Relaxed crystal structures

Ag3BiSe4 (P21/c), relaxed in r2SCAN+rVV10:
{"group": "P2_1/c", "cell": {"a": 8.275, "b": 6.884, "c": 14.824, "beta": 114.22}, "sites": [["Bi", "4e", 0.2563, 0.0209, 1], ["Se", "4e", 0.1225, 0.9752, 0.1571], ["Se", "4e", 0.5989, 0.8882, 0.143], ["Se", "4e", 0.228, 0.4272, 0.0592], ["Se", "4e", 0.7595, 0.3796, 0.0718], ["Ag", "4e", 0.049, 0.3085, 0.2359], ["Ag", "4e", 0.56, 0.498, 0.1739], ["Ag", "4e", 0.2595, 0.646, 0.2238]]}

Ag3BiSe4 (C2/m), relaxed in r2SCANh:
{"group": "C2/m", "cell": {"a": 10.983, "b": 8.079, "c": 4.204, "beta": 90.93}, "sites": [["Ag", "2a", 0, 0, 0], ["Ag", "4f", 0.25, 0.25, 0.5], ["Bi", "2b", 0, 0.5, 0], ["Se", "4h", 0, 0.2458, 0.5], ["Se", "4i", 0.24, 0, 0.8784]]}

Ag3BiSe4 (P21/c), relaxed in r2SCANh:
{"group": "P2_1/c", "cell": {"a": 8.366, "b": 6.951, "c": 14.953, "beta": 114.39}, "sites": [["Bi", "4e", 0.2592, 0.0137, 0.0024], ["Se", "4e", 0.1181, 0.9672, 0.1589], ["Se", "4e", 0.6024, 0.8938, 0.1384], ["Se", "4e", 0.2424, 0.4269, 0.0643], ["Se", "4e", 0.7654, 0.3779, 0.0676], ["Ag", "4e", 0.0484, 0.2932, 0.2378], ["Ag", "4e", 0.5739, 0.502, 0.1708], ["Ag", "4e", 0.2594, 0.6403, 0.2234]]}

AgPd2Se4 (P2/m), relaxed in r2SCAN+rVV10:
{"group": "P2/m", "cell": {"a": 6.503, "b": 7.486, "c": 7.103, "beta": 117.95}, "sites": [["Ag", "2m", 0.2339, 0, 0.4185], ["Pd", "1b", 0, 0.5, 0], ["Pd", "1h", 0.5, 0.5, 0.5], ["Pd", "2j", 0.5, 0.256, 0], ["Se", "2m", 0.2437, 0, 0.7856], ["Se", "2n", 0.2226, 0.5, 0.7869], ["Se", "4o", 0.2997, 0.275, 0.2255]]}
